Relaxed structures from a DFT study of these cases:
- an antiparallel bilayer of SnSe2 in AbC AcB stacking; under a vertical pressure of 1 GPa, sites lettered from the bottom, anions in capitals
- an antiparallel bilayer of SnSe2 midway between AbC AcB and AbC BaC stacking; under a vertical pressure of 1 GPa, sites lettered from the bottom, anions in capitals
- an antiparallel bilayer of SnSe2 in AbC CbA stacking; under a vertical pressure of 1 GPa, sites lettered from the bottom, anions in capitals
- an antiparallel bilayer of SnSe2 sliding from AbC AcB to AbC BaC stacking; under a vertical pressure of 1 GPa, sites lettered from the bottom, anions in capitals
- an antiparallel bilayer of SnSe2 with its upper layer shifted 1/6 of the cell's long diagonal from AbC CbA stacking; under a vertical pressure of 1 GPa, sites lettered from the bottom, anions in capitals
- an antiparallel bilayer of SnSe2 with its upper layer shifted 5/12 of the cell's long diagonal from AbC CbA stacking; under a vertical pressure of 1 GPa, sites lettered from the bottom, anions in capitals

They can include metastable forms, forms that only their symmetry keeps from distorting, and reference structures, such as a clean host or a free molecule. Many lattices were held, and may come from another functional.

A free-standing sheet (4 Se and 2 Sn atoms), relaxed in r2SCAN+rVV10 under a vertical pressure of 1 GPa:
6
Lattice="3.3045 -1.9078 0 3.3045 1.9078 0 0 0 24" pbc="T T F"
Se 0 0 7.002
Sn 2.203 0 8.576
Se 4.406 0 10.151
Se 4.406 0 13.849
Sn 2.203 0 15.424
Se 0 0 16.998

A free-standing sheet (4 Se and 2 Sn atoms), relaxed in r2SCAN+rVV10 with the layers' lateral shift held under a vertical pressure of 1 GPa:
6
Lattice="3.3045 -1.9078 0 3.3045 1.9078 0 0 0 24" pbc="T T F"
Se 0.016 0 7.165
Sn 2.21 0 8.738
Se 4.383 0 10.316
Se 5.525 0 13.685
Sn 3.298 0 15.262
Se 1.091 0 16.835

A free-standing sheet (4 Se and 2 Sn atoms), relaxed in r2SCAN+rVV10 under a vertical pressure of 1 GPa:
6
Lattice="3.3045 -1.9078 0 3.3045 1.9078 0 0 0 24" pbc="T T F"
Se 0 0 7.385
Sn 2.203 0 8.958
Se 4.406 0 10.536
Se 0 0 13.464
Sn 4.406 0 15.043
Se 2.203 0 16.614

A free-standing sheet (4 Se and 2 Sn atoms), relaxed in r2SCAN+rVV10 with the layers' lateral shift held under a vertical pressure of 1 GPa:
6
Lattice="3.3045 -1.9078 0 3.3045 1.9078 0 0 0 24" pbc="T T F"
Se 6.598 0 7.349
Sn 2.198 0 8.922
Se 4.421 0 10.501
Se 0.549 0 13.5
Sn 4.958 0 15.078
Se 2.754 0 16.65

A free-standing sheet (4 Se and 2 Sn atoms), relaxed in r2SCAN+rVV10 with the layers' lateral shift held under a vertical pressure of 1 GPa:
6
Lattice="3.3045 -1.9078 0 3.3045 1.9078 0 0 0 24" pbc="T T F"
Se 6.602 0 7.317
Sn 2.201 0 8.89
Se 4.415 0 10.468
Se 1.11 0 13.532
Sn 5.505 0 15.11
Se 3.298 0 16.683

A free-standing sheet (4 Se and 2 Sn atoms), relaxed in rev-vdW-DF2 under a vertical pressure of 1 GPa:
6
Lattice="3.3242 -1.9192 0 3.3242 1.9192 0 0 0 24" pbc="T T F"
Se 0 0 6.994
Sn 2.216 0 8.591
Se 4.432 0 10.192
Se 4.432 0 13.808
Sn 2.216 0 15.409
Se 0 0 17.006

A free-standing sheet (4 Se and 2 Sn atoms), relaxed in rev-vdW-DF2 with the layers' lateral shift held under a vertical pressure of 1 GPa:
6
Lattice="3.3242 -1.9192 0 3.3242 1.9192 0 0 0 24" pbc="T T F"
Se 0.025 0 7.184
Sn 2.227 0 8.781
Se 4.397 0 10.386
Se 5.566 0 13.615
Sn 3.314 0 15.219
Se 1.092 0 16.815

A free-standing sheet (4 Se and 2 Sn atoms), relaxed in rev-vdW-DF2 under a vertical pressure of 1 GPa:
6
Lattice="3.3242 -1.9192 0 3.3242 1.9192 0 0 0 24" pbc="T T F"
Se 0 0 7.434
Sn 2.216 0 9.031
Se 4.432 0 10.637
Se 0 0 13.361
Sn 4.432 0 14.973
Se 2.216 0 16.565

A free-standing sheet (4 Se and 2 Sn atoms), relaxed in rev-vdW-DF2 with the layers' lateral shift held under a vertical pressure of 1 GPa:
6
Lattice="3.3242 -1.9192 0 3.3242 1.9192 0 0 0 24" pbc="T T F"
Se 6.63 0 7.398
Sn 2.208 0 8.995
Se 4.458 0 10.603
Se 0.553 0 13.397
Sn 4.988 0 15.007
Se 2.77 0 16.601

A free-standing sheet (4 Se and 2 Sn atoms), relaxed in rev-vdW-DF2 with the layers' lateral shift held under a vertical pressure of 1 GPa:
6
Lattice="3.3242 -1.9192 0 3.3242 1.9192 0 0 0 24" pbc="T T F"
Se 6.636 0 7.36
Sn 2.213 0 8.956
Se 4.448 0 10.564
Se 1.124 0 13.436
Sn 5.537 0 15.044
Se 3.312 0 16.64

A free-standing sheet (4 Se and 2 Sn atoms), relaxed in optB86b-vdW under a vertical pressure of 1 GPa:
6
Lattice="3.3177 -1.9155 0 3.3177 1.9155 0 0 0 24" pbc="T T F"
Se 0 0 6.994
Sn 2.212 0 8.592
Se 4.424 0 10.193
Se 4.424 0 13.807
Sn 2.212 0 15.408
Se 0 0 17.006

A free-standing sheet (4 Se and 2 Sn atoms), relaxed in optB86b-vdW with the layers' lateral shift held under a vertical pressure of 1 GPa:
6
Lattice="3.3177 -1.9155 0 3.3177 1.9155 0 0 0 24" pbc="T T F"
Se 0.024 0 7.178
Sn 2.222 0 8.776
Se 4.39 0 10.381
Se 5.554 0 13.62
Sn 3.308 0 15.224
Se 1.09 0 16.821

A free-standing sheet (4 Se and 2 Sn atoms), relaxed in optB86b-vdW under a vertical pressure of 1 GPa:
6
Lattice="3.3177 -1.9155 0 3.3177 1.9155 0 0 0 24" pbc="T T F"
Se 0 0 7.426
Sn 2.212 0 9.024
Se 4.424 0 10.63
Se 0 0 13.368
Sn 4.424 0 14.979
Se 2.212 0 16.572

A free-standing sheet (4 Se and 2 Sn atoms), relaxed in optB86b-vdW with the layers' lateral shift held under a vertical pressure of 1 GPa:
6
Lattice="3.3177 -1.9155 0 3.3177 1.9155 0 0 0 24" pbc="T T F"
Se 6.618 0 7.391
Sn 2.204 0 8.989
Se 4.448 0 10.597
Se 0.551 0 13.403
Sn 4.978 0 15.012
Se 2.764 0 16.607

A free-standing sheet (4 Se and 2 Sn atoms), relaxed in optB86b-vdW with the layers' lateral shift held under a vertical pressure of 1 GPa:
6
Lattice="3.3177 -1.9155 0 3.3177 1.9155 0 0 0 24" pbc="T T F"
Se 6.624 0 7.352
Sn 2.209 0 8.949
Se 4.438 0 10.556
Se 1.121 0 13.444
Sn 5.526 0 15.051
Se 3.306 0 16.648

A free-standing sheet (4 Se and 2 Sn atoms), relaxed in LDA under a vertical pressure of 1 GPa:
6
Lattice="3.266 -1.8856 0 3.266 1.8856 0 0 0 24" pbc="T T F"
Se 0 0 7.068
Sn 2.177 0 8.644
Se 4.355 0 10.225
Se 4.355 0 13.775
Sn 2.177 0 15.356
Se 0 0 16.932

A free-standing sheet (4 Se and 2 Sn atoms), relaxed in LDA with the layers' lateral shift held under a vertical pressure of 1 GPa:
6
Lattice="3.266 -1.8856 0 3.266 1.8856 0 0 0 24" pbc="T T F"
Se 0.024 0 7.267
Sn 2.187 0 8.844
Se 4.321 0 10.43
Se 5.467 0 13.571
Sn 3.257 0 15.156
Se 1.074 0 16.732

A free-standing sheet (4 Se and 2 Sn atoms), relaxed in LDA under a vertical pressure of 1 GPa:
6
Lattice="3.266 -1.8856 0 3.266 1.8856 0 0 0 24" pbc="T T F"
Se 0 0 7.539
Sn 2.177 0 9.116
Se 4.355 0 10.705
Se 0 0 13.291
Sn 4.355 0 14.889
Se 2.177 0 16.46

A free-standing sheet (4 Se and 2 Sn atoms), relaxed in LDA with the layers' lateral shift held under a vertical pressure of 1 GPa:
6
Lattice="3.266 -1.8856 0 3.266 1.8856 0 0 0 24" pbc="T T F"
Se 6.511 0 7.503
Sn 2.169 0 9.079
Se 4.384 0 10.671
Se 0.544 0 13.328
Sn 4.901 0 14.923
Se 2.72 0 16.495

A free-standing sheet (4 Se and 2 Sn atoms), relaxed in LDA with the layers' lateral shift held under a vertical pressure of 1 GPa:
6
Lattice="3.266 -1.8856 0 3.266 1.8856 0 0 0 24" pbc="T T F"
Se 6.517 0 7.463
Sn 2.173 0 9.039
Se 4.374 0 10.631
Se 1.108 0 13.369
Sn 5.439 0 14.961
Se 3.251 0 16.537

A free-standing sheet (4 Se and 2 Sn atoms), relaxed in r2SCAN+rVV10 with the layers' lateral shift held under a vertical pressure of 1 GPa:
6
Lattice="3.3045 -1.9078 0 3.3045 1.9078 0 0 0 24" pbc="T T F"
Se 3.299 1.894 7.255
Sn 2.201 -0.007 8.827
Se 4.413 0.021 10.405
Se 1.108 0.456 13.595
Sn 5.506 0.484 15.173
Se 3.299 0.491 16.745
